Relaxed structures: Fd-3m MgIn2S4(100) on I-4 Cu2ZnSnS4(001)

1 cell of MgIn2S4(100) on 2 of Cu2ZnSnS4(001), with [011] along [110]; the film is strained by +0.2% and +0.2% in the plane and −0.3% along its normal. The learned potential PET-MAD placed the film on the substrate, for up to three pairs of terminations. DFT then relaxed up to 6 Å on each side of the interface, with the rest of the substrate held and the rest of the film rigid, and the same atoms of each slab alone.

The interface (20 Cu, 14 In, 7 Mg, 68 S, 10 Sn and 10 Zn atoms), relaxed in r2SCAN+rVV10:
129
Lattice="5.3958 5.3958 0 -5.3958 5.3958 0 0 0 60.48" pbc="T T F"
Sn -2.011 4.812 6.809
Cu -0.123 2.827 7.728
S 1.45 4.235 7.927
S 3.944 6.588 7.928
S -4.053 4.078 8.029
S -1.204 6.821 8.01
Zn 2.673 2.724 9.099
Cu 0.039 0.102 9.2
Zn 2.616 7.963 9.184
Cu -0.026 5.345 9.261
S 4.023 4.155 10.544
S -1.45 4.073 10.615
S 1.371 6.588 10.634
S -3.949 6.685 10.599
Sn 0.007 2.693 11.941
Sn -0.009 8.102 11.925
Cu -2.689 5.389 11.983
Cu 2.738 5.356 11.977
S -3.968 4.091 13.375
S 1.427 4.091 13.375
S -1.427 6.701 13.375
S 3.968 6.701 13.375
Zn 0 0 14.675
Cu -2.698 2.698 14.675
Cu 2.698 2.698 14.675
Zn 0 5.396 14.675
S 1.305 1.427 15.975
S -1.305 3.968 15.975
S 1.305 6.823 15.975
S -1.305 9.364 15.975
Cu 0 2.698 17.367
Sn -2.698 5.396 17.367
Sn 2.698 5.396 17.367
Cu 0 8.094 17.367
S -1.27 1.393 18.759
S 1.27 4.003 18.759
S -1.27 6.789 18.759
S 1.27 9.399 18.759
Cu 0 0 20.059
Zn -2.698 2.698 20.059
Zn 2.698 2.698 20.059
Cu 0 5.396 20.059
S -1.393 4.125 21.359
S 4.003 4.125 21.359
S -4.003 6.666 21.359
S 1.393 6.666 21.359
Sn 0 2.698 22.751
Cu -2.698 5.396 22.751
Cu 2.698 5.396 22.751
Sn 0 8.094 22.751
S -3.968 4.091 24.144
S 1.427 4.091 24.144
S -1.427 6.701 24.144
S 3.968 6.701 24.144
Zn 0 0 25.444
Cu -2.698 2.698 25.444
Cu 2.698 2.698 25.444
Zn 0 5.396 25.444
S 1.305 1.427 26.744
S -1.305 3.968 26.744
S 1.305 6.823 26.744
S -1.305 9.364 26.744
Cu 0.006 2.707 28.024
Sn 2.699 5.391 28.124
Sn -2.701 5.399 28.217
Cu -0.031 8.062 28.172
S -1.195 1.408 29.395
S 1.239 3.948 29.421
S 1.229 9.345 29.603
S -1.286 6.841 29.67
Zn -2.573 2.664 30.773
Cu 0.067 5.349 30.781
Cu 5.345 5.411 30.856
Zn 2.595 2.79 30.96
S 1.959 6.097 31.915
S -1.382 4.125 32.13
S 3.535 4.649 32.058
S 1.266 1.336 32.222
Cu -3.419 4.71 32.888
Sn -0.464 2.424 33.726
S 0.667 8.769 34.062
In 1.751 6.579 34.449
S 1.385 4.013 34.65
Mg 0.615 9.748 36.224
S -1.591 4.027 36.916
In 1.037 3.86 37.085
S 1.145 6.574 37.078
S -4.127 6.558 37.172
S -1.551 9.072 37.243
In -1.488 6.504 37.388
Mg 2.649 7.943 38.509
S 1.226 3.744 39.68
In -4.231 6.508 39.809
In -1.52 9.226 39.817
S 3.969 6.435 39.902
S -1.612 6.609 39.906
S 1.123 9.291 39.904
Mg -0.145 5.16 41.178
S -4.271 6.437 42.453
In 3.905 6.505 42.519
In 1.207 9.203 42.519
S -1.405 9.273 42.454
S -1.574 3.738 42.586
S 1.292 6.576 42.586
Mg -2.842 7.858 43.863
S 3.833 6.593 45.133
S 1.273 9.121 45.136
In -1.493 3.811 45.202
In 1.207 6.507 45.203
S 1.133 3.895 45.27
S -1.422 6.423 45.268
Mg -0.144 10.555 46.543
S -4.085 6.681 47.737
S -1.355 3.924 47.82
S 1.141 6.476 47.815
In 1.258 3.905 47.897
In -1.465 6.581 47.887
S -1.554 9.198 48.086
Mg 2.736 7.728 49.173
In 1.111 1.123 50.21
S 1.239 9.303 50.398
S -1.704 6.57 50.468
S 1.248 3.736 50.58
S 4.085 6.505 50.822
In -1.475 9.277 50.821
Mg -0.921 4.479 51.576
In 1.33 9.135 52.93
S -0.994 8.891 53.26
S -1.903 4.115 53.707

The strained slab of Fd-3m MgIn2S4(100) alone (14 In, 7 Mg and 28 S atoms), relaxed in r2SCAN+rVV10:
49
Lattice="5.3958 5.3958 0 -5.3958 5.3958 0 0 0 33.6" pbc="T T F"
S 0.902 8.792 6.941
S 1.488 4.309 7.391
In 1.246 6.626 7.695
Mg 0.463 9.809 9.029
In 1.125 3.818 9.831
S -1.489 3.968 9.85
S -4.132 6.534 10.069
S 1.096 6.527 10.241
S -1.573 8.99 10.177
In -1.518 6.399 10.421
Mg 2.664 8.015 11.477
S 1.205 3.735 12.58
In 1.103 1.149 12.755
In 3.821 3.822 12.764
S 3.926 6.43 12.84
S 1.083 9.322 12.838
S -1.672 6.596 12.903
Mg -0.161 5.146 14.117
S -4.288 6.423 15.392
S -1.422 9.26 15.393
S -1.59 3.724 15.525
In 3.889 6.492 15.458
S 1.276 6.562 15.525
In 1.191 9.19 15.458
Mg -2.859 7.844 16.802
In -1.509 3.797 18.141
In 1.191 6.494 18.142
S 3.817 6.58 18.072
S 1.256 9.108 18.075
S 1.117 3.881 18.209
S -1.438 6.41 18.207
Mg -0.161 10.542 19.482
S -4.101 6.668 20.676
S -1.371 3.91 20.759
In 1.242 3.892 20.836
S 1.125 6.462 20.754
In -1.481 6.567 20.826
S -1.571 9.184 21.025
Mg 2.719 7.715 22.112
In 1.095 1.109 23.149
S 1.222 9.29 23.337
S -1.72 6.556 23.407
S 1.232 3.722 23.519
S 4.069 6.492 23.761
In -1.491 9.263 23.76
Mg -0.937 4.465 24.515
In 1.314 9.121 25.869
S -1.01 8.878 26.199
S -1.919 4.101 26.646

The interface (20 Cu, 14 In, 7 Mg, 68 S, 10 Sn and 10 Zn atoms), relaxed in r2SCAN+rVV10:
129
Lattice="5.3958 5.3958 0 -5.3958 5.3958 0 0 0 60.48" pbc="T T F"
Cu 2.668 2.717 6.819
Zn 0.033 10.752 6.991
S -1.291 3.991 7.379
S 1.276 6.786 7.374
S 1.306 1.464 7.774
S -1.312 9.31 7.77
Cu -0.228 2.874 8.991
Sn -2.445 5.202 8.966
Sn 2.458 5.595 8.957
Cu 0.237 7.917 8.988
S -1.304 1.371 10.362
S 1.247 4.002 10.36
S -1.238 6.794 10.366
S 1.303 9.428 10.358
Zn 2.698 2.699 11.64
Zn -2.701 2.701 11.669
Cu 0.001 5.392 11.683
Cu 5.391 5.397 11.652
S -1.393 4.125 12.959
S 4.003 4.125 12.959
S -4.003 6.666 12.959
S 1.393 6.666 12.959
Sn 0 2.698 14.351
Cu -2.698 5.396 14.351
Cu 2.698 5.396 14.351
Sn 0 8.094 14.351
S -3.968 4.091 15.744
S 1.427 4.091 15.744
S -1.427 6.701 15.744
S 3.968 6.701 15.744
Zn 0 0 17.044
Cu -2.698 2.698 17.044
Cu 2.698 2.698 17.044
Zn 0 5.396 17.044
S 1.305 1.427 18.343
S -1.305 3.968 18.343
S 1.305 6.823 18.343
S -1.305 9.364 18.343
Cu 0 2.698 19.736
Sn -2.698 5.396 19.736
Sn 2.698 5.396 19.736
Cu 0 8.094 19.736
S -1.27 1.393 21.128
S 1.27 4.003 21.128
S -1.27 6.789 21.128
S 1.27 9.399 21.128
Cu 0 0 22.428
Zn -2.698 2.698 22.428
Zn 2.698 2.698 22.428
Cu 0 5.396 22.428
S -1.393 4.125 23.728
S 4.003 4.125 23.728
S -4.003 6.666 23.728
S 1.393 6.666 23.728
Sn 0 2.698 25.12
Cu -2.698 5.396 25.12
Cu 2.698 5.396 25.12
Sn 0 8.094 25.12
S -3.968 4.091 26.513
S 1.427 4.091 26.513
S -1.427 6.701 26.513
S 3.968 6.701 26.513
Zn -0.005 0.004 27.81
Cu -2.697 2.7 27.817
Zn 0.004 5.389 27.828
Cu -2.693 8.095 27.8
S 1.228 1.511 29.084
S -1.365 4.029 29.141
S 1.38 6.769 29.131
S -1.27 9.315 29.091
Cu -0.063 2.778 30.549
Sn 2.882 5.418 30.542
Sn -2.851 5.455 30.525
Cu 0.002 7.971 30.497
Cu -0.013 5.226 31.583
S 1.136 9.442 31.847
S -1.418 6.828 31.885
S -1.171 1.369 31.991
S 1.563 3.792 31.975
Zn -2.716 2.767 32.931
In 0.723 4.794 34.218
S -1.585 4.158 34.504
S 1.234 7.118 34.522
Mg -2.54 2.606 36.005
S 1.559 3.926 36.756
S -1.365 6.828 36.883
S -1.039 1.112 37.186
S -4.055 4.138 37.252
In -3.823 6.751 37.321
In -1.267 9.286 37.321
Mg 0.094 5.38 38.272
In -1.27 1.345 39.803
In -3.922 4.007 39.82
S -1.296 3.958 39.838
S 1.514 6.773 39.837
S -4.041 6.656 39.852
S -1.175 9.513 39.85
Mg -2.587 8.066 41.162
S -1.326 1.388 42.438
S -3.856 3.947 42.438
In -1.241 4.016 42.503
In 1.457 6.714 42.504
S 1.372 4.086 42.57
S -1.158 6.644 42.571
Mg -5.285 5.368 43.848
S -1.169 4.104 45.118
S 1.392 6.632 45.12
In 1.458 4.018 45.187
In -1.238 6.717 45.187
S -3.865 6.801 45.255
S -1.31 9.329 45.253
Mg -2.587 2.67 46.528
S -4.043 4.192 47.721
S 1.523 3.986 47.8
S -1.377 6.83 47.804
In 1.406 1.415 47.882
In -1.266 9.487 47.871
S -1.177 1.313 48.07
Mg -0.071 5.239 49.157
In -3.843 4.029 50.195
S 1.426 6.814 50.383
S -1.027 9.476 50.453
S -3.98 6.642 50.564
In -1.257 1.391 50.805
S -1.421 4.016 50.807
Mg -1.811 7.385 51.561
In 1.335 6.645 52.915
S 3.658 6.402 53.244
S -0.829 7.021 53.692
